Relaxed surfaces of CdSiAsP (Cc)

Miller indices refer to the conventional cell with roughly a = 8.2 Å, b = 8.2 Å, c = 6.7 Å, beta = 127.5°. A slab's termination, or an adsorbate's site, needn't be the most stable one. Unless it was free, the lattice is the bulk crystal's, which may come from another functional.

A (010) slab (6 As, 6 Cd, 6 P and 6 Si atoms), relaxed in r2SCAN+rVV10:
24
Lattice="6.6694 0 0 -1.732 6.5322 0 0 0 25.0038" pbc="T T F"
P 2.746 5.818 6.873
As -0.112 2.333 7.374
Si 6.24 0.033 7.819
Cd 2.3 3.483 7.775
Cd 3.529 0.031 9.193
As -0.657 5.562 9.264
Si -0.808 3.2 9.447
P 3.71 2.537 9.682
P 0.376 2.545 11.274
Si 2.531 3.193 11.49
Cd 0.124 0.016 11.566
As 2.609 5.549 11.557
As 3.475 2.283 13.447
Cd -0.742 3.282 13.438
Si 1.665 6.459 13.514
P -0.49 5.811 13.73
P 2.844 5.804 15.322
Si -1.674 6.466 15.557
As 0.209 2.296 15.74
Cd 2.663 3.297 15.811
Cd 3.166 0.217 17.228
Si 5.374 3.299 17.185
As -0.978 5.599 17.63
P 3.612 2.552 18.131

A (20-1) slab (6 As, 6 Cd, 6 P and 6 Si atoms), relaxed in r2SCAN+rVV10 with the first 8 atoms held:
24
Lattice="6.7126 0 0 -1.7232 6.4877 0 0 0 24.9658" pbc="T T F"
As 1.945 4.76 11.284
Si -0.285 4.039 11.422
Cd 3.999 0.883 11.527
P -0.331 1.793 11.635
As -1.243 5.025 13.331
Si 0.605 0.878 13.469
Cd 3.031 4.035 13.574
P 2.764 1.498 13.682
As 6.339 1.389 6.827
P 2.405 4.962 7.439
Cd 0.075 3.814 7.73
Si 4.463 0.658 7.819
As 2.955 1.726 9.22
Cd 0.448 0.789 9.359
Si 3.152 4.079 9.355
P 5.304 4.721 9.604
As 6.103 1.571 15.339
Si 3.88 0.828 15.543
Cd -0.374 4.169 15.722
P 2.059 5.05 15.764
Si 3.515 4.057 17.113
Cd 0.818 0.599 17.297
As 3.211 1.761 17.602
P 5.301 4.733 18.07

A (22-3) slab (12 As, 12 Cd, 12 P and 12 Si atoms), relaxed in r2SCAN+rVV10 with the first 16 atoms held:
48
Lattice="5.7886 0 0 0.0973 15.6492 0 0 0 24.5517" pbc="T T F"
As 0.701 1.911 11.126
Si 5.014 0.089 11.245
Cd 4.945 4.041 11.282
As 0.946 5.985 11.276
Cd 5.066 8.024 11.348
Si 5.145 11.868 11.284
P 0.497 13.815 11.268
P 0.751 10.107 11.457
As 3.643 11.858 13.094
As 3.79 0.283 13.244
P 3.341 8.113 13.236
Si 2.167 10.036 13.213
Cd 2.122 2.322 13.316
Si 2.201 6.166 13.252
Cd 2.098 13.988 13.25
P 3.595 4.405 13.426
As 0.941 13.225 6.85
As 1.249 1.802 7.071
P 0.58 9.573 7.133
P 0.878 5.962 7.448
Cd 5.566 15.459 7.714
Cd 5.414 3.695 7.788
Si 5.582 11.547 7.773
Si 5.484 7.733 7.972
Si 2.14 1.92 9.205
As 3.564 7.651 9.174
Cd 2.124 13.782 9.234
P 3.36 3.85 9.28
Si 2.167 5.738 9.271
Cd 2.086 9.799 9.271
As 3.87 11.727 9.326
P 3.593 0.159 9.456
As 0.7 6.144 15.109
Si 5.044 0.504 15.232
P 0.411 2.417 15.223
As 0.914 10.201 15.186
Si 4.948 4.327 15.292
Cd 4.885 8.232 15.307
Cd 5.037 12.22 15.336
P 0.68 14.307 15.378
Si 2.516 14.16 16.539
Si 2.64 10.327 16.724
Cd 2.411 2.611 16.764
Cd 2.645 6.523 16.886
As 3.72 0.3 17.18
As 4.108 4.446 17.447
P 3.391 12.319 17.373
P 3.732 8.741 17.611

A (11-1) slab (12 As, 12 Cd, 12 P and 12 Si atoms), relaxed in r2SCAN+rVV10 with the first 22 atoms held:
48
Lattice="6.6694 0 0 -1.732 10.4716 0 0 0 29.6964" pbc="T T F"
Cd 1.638 0.16 11.667
Cd 4.107 5.396 11.667
As 5.008 2.993 12.295
As 0.807 8.229 12.295
Cd 0.772 3.69 13.029
Cd 3.241 8.926 13.029
P 1.892 1.533 13.812
P 4.361 6.769 13.812
Si 4.044 2.06 14.223
Si -0.157 7.296 14.223
P 5.227 0.241 14.843
P 1.026 5.477 14.843
Si 0.709 0.525 15.448
Si 3.178 5.761 15.448
As 4.142 3.675 15.93
As -0.059 8.911 15.93
Cd -0.094 4.235 16.772
Cd 2.375 9.471 16.772
As 0.807 1.832 17.401
As 3.276 7.068 17.401
Cd 3.241 2.529 18.134
Cd -0.96 7.765 18.134
As 2.278 5.197 7.484
Cd 4.739 4.64 8.23
Cd 0.694 0.056 8.263
P 2.089 7.436 8.448
P 6.217 2.586 8.608
Si 4.197 8.419 9.01
Si 1.609 3.5 9.17
P 2.71 1.509 9.553
P 5.37 6.628 9.734
Si 4.892 1.673 10.291
Si 0.845 6.904 10.323
As 4.04 10.008 10.829
As 1.667 4.868 11.016
P 0.238 5.597 18.793
P 4.264 0.298 18.908
Si 2.331 6.109 19.344
Si 6.369 0.977 19.358
P -0.873 9.601 19.953
P 3.64 4.383 20.141
Si -0.744 4.708 20.571
Si 1.231 10.123 20.689
Cd 2.458 2.278 21.238
As -0.205 2.463 21.228
As 1.962 7.696 21.193
Cd 4.707 7.861 21.544
As 0.053 6.305 22.298

A (001) slab (12 As, 12 Cd, 12 P and 12 Si atoms), relaxed in r2SCAN+rVV10 with the first 20 atoms held:
48
Lattice="5.7886 0 0 0.0054 11.5772 0 0 0 30.3512" pbc="T T F"
As 3.651 2.423 12.511
P 0.759 4.82 12.52
As 3.654 8.212 12.511
P 0.762 10.608 12.52
Cd 2.106 0.755 13.845
Si 5.153 3.646 13.845
Cd 2.109 6.544 13.845
Si 5.156 9.435 13.845
P 0.505 2.229 15.18
As 3.899 5.123 15.171
P 0.508 8.018 15.18
As 3.901 10.911 15.171
Si 5.119 0.836 16.505
Cd 2.23 3.579 16.505
Si 5.122 6.624 16.505
Cd 2.232 9.367 16.505
P 3.703 1.977 17.841
As 0.809 5.369 17.831
P 3.706 7.766 17.841
As 0.812 11.158 17.831
As 0.235 11.505 7.02
P 4 1.268 7.081
Si 2.208 0.612 8.437
Cd 4.66 3.12 8.603
Cd 5.251 9.59 8.613
Si 3.114 7.067 8.912
P 3.362 5.007 9.726
As 1.043 2.196 9.786
As 1.072 7.849 9.855
P 3.314 10.795 9.859
Cd 5.085 0.639 11.118
Si 2.177 3.686 11.179
Cd 5.08 6.397 11.165
Si 2.158 9.452 11.2
Si 2.334 6.574 19.135
Si 2.307 0.806 19.177
Cd 5.08 3.652 19.217
Cd 5.043 9.49 19.216
P 3.358 5.089 20.48
As 1.092 7.998 20.477
P 3.358 10.954 20.55
As 1.096 2.23 20.682
Si 1.412 4.401 21.464
Cd 5.432 0.294 21.714
Cd 4.864 6.786 21.744
Si 2.265 9.472 21.916
As 4.227 8.761 23.33
P 0.454 10.108 23.271

A (20-1) slab (10 As, 10 Cd, 10 P and 10 Si atoms), relaxed in r2SCAN+rVV10 with the first 16 atoms held:
40
Lattice="6.7126 0 0 -1.7232 6.4877 0 0 0 33.1533" pbc="T T F"
As -1.243 5.025 13.331
Si 0.605 0.878 13.469
Cd 3.031 4.035 13.574
P 2.764 1.498 13.682
As 6.119 1.551 15.377
Si 3.889 0.829 15.516
Cd -0.264 4.161 15.621
P 2.12 5.071 15.729
As 2.93 1.815 17.424
Si 3.055 4.155 17.563
Cd 0.492 0.826 17.667
P 5.214 4.776 17.776
As 1.857 4.828 19.471
Si -0.374 4.107 19.609
Cd 3.91 0.951 19.714
P -0.419 1.861 19.823
As -0.349 1.39 6.814
P 2.433 4.96 7.432
Cd 0.103 3.81 7.73
Si 4.493 0.655 7.811
As 2.985 1.725 9.212
Cd 0.485 0.78 9.337
Si 3.187 4.079 9.346
P 5.338 4.72 9.608
As 1.984 4.745 11.279
Si -0.256 4.047 11.439
Cd 3.992 0.869 11.533
P -0.32 1.791 11.605
Si 0.539 0.946 21.635
As -1.31 5.084 21.555
Cd 2.943 4.092 21.749
P 2.701 1.553 21.889
As 6.042 1.626 23.522
Si 3.82 0.885 23.746
Cd -0.434 4.215 23.945
P 1.994 5.105 23.957
Si 3.447 4.109 25.308
Cd 0.747 0.654 25.486
As 3.14 1.815 25.802
P 5.224 4.794 26.277

A (010) slab (10 As, 10 Cd, 10 P and 10 Si atoms), relaxed in r2SCAN+rVV10 with the first 16 atoms held:
40
Lattice="6.6694 0 0 -1.732 6.5322 0 0 0 33.1882" pbc="T T F"
As 3.405 2.306 13.369
Cd -0.83 3.314 13.457
Si 1.575 6.497 13.566
P -0.576 5.847 13.722
P 2.758 5.847 15.374
Si 4.91 6.497 15.53
Cd 2.504 3.314 15.639
As 0.07 2.306 15.727
Cd 3.37 0.048 17.549
As -0.796 5.572 17.461
Si 5.776 3.23 17.658
P 3.624 2.581 17.814
P 0.29 2.581 19.467
Si 2.441 3.23 19.622
Cd 0.036 0.048 19.732
As 2.539 5.572 19.819
P 2.634 5.883 6.885
As -0.215 2.379 7.363
Cd 2.191 3.536 7.749
Si 6.14 0.083 7.818
Cd 3.439 0.064 9.231
As -0.756 5.605 9.26
Si 5.754 3.244 9.437
P 3.601 2.584 9.649
P 0.261 2.589 11.268
Si 2.417 3.228 11.454
Cd 0.027 0.057 11.56
As 2.514 5.58 11.599
As 3.38 2.314 21.589
Cd -0.839 3.323 21.628
Si 1.551 6.494 21.734
P -0.605 5.855 21.92
P 2.735 5.85 23.539
Si 4.888 6.51 23.752
As 0.11 2.339 23.929
Cd 2.573 3.33 23.957
Cd 3.057 0.27 25.439
Si 5.274 3.349 25.37
As -1.081 5.645 25.825
P 3.5 2.617 26.303

A (010) slab (10 As, 10 Cd, 10 P and 10 Si atoms), relaxed in r2SCAN+rVV10 with the first 16 atoms held:
40
Lattice="6.6694 0 0 -1.732 6.5322 0 0 0 33.1068" pbc="T T F"
P 0.29 2.581 13.288
Si 2.441 3.23 13.443
Cd 0.036 0.048 13.553
As 2.539 5.572 13.64
As 3.405 2.306 15.374
Cd -0.83 3.314 15.462
Si 1.575 6.497 15.572
P -0.576 5.847 15.727
P 2.758 5.847 17.38
Si 4.91 6.497 17.535
Cd 2.504 3.314 17.645
As 0.07 2.306 17.732
As -0.796 5.572 19.467
Cd 3.37 0.048 19.554
Si 5.776 3.23 19.664
P 3.624 2.581 19.819
As 3.256 2.394 6.802
P -0.677 6.053 7.418
Cd 5.466 3.518 7.643
Si 3.078 0.402 7.832
P 2.74 5.81 9.15
Cd 2.553 3.216 9.308
Si 4.893 6.53 9.311
As 0.081 2.329 9.587
As -0.827 5.598 11.272
Cd 3.35 0.03 11.376
Si 5.77 3.255 11.499
P 3.615 2.588 11.6
P 0.28 2.588 21.507
Si 2.436 3.255 21.608
Cd 0.015 0.03 21.731
As 2.507 5.598 21.834
As 3.416 2.329 23.52
Cd -0.782 3.216 23.799
Si 1.558 6.53 23.795
P -0.594 5.81 23.957
Si 6.413 0.402 25.275
Cd 2.131 3.518 25.464
P 2.657 6.053 25.689
As -0.078 2.394 26.305
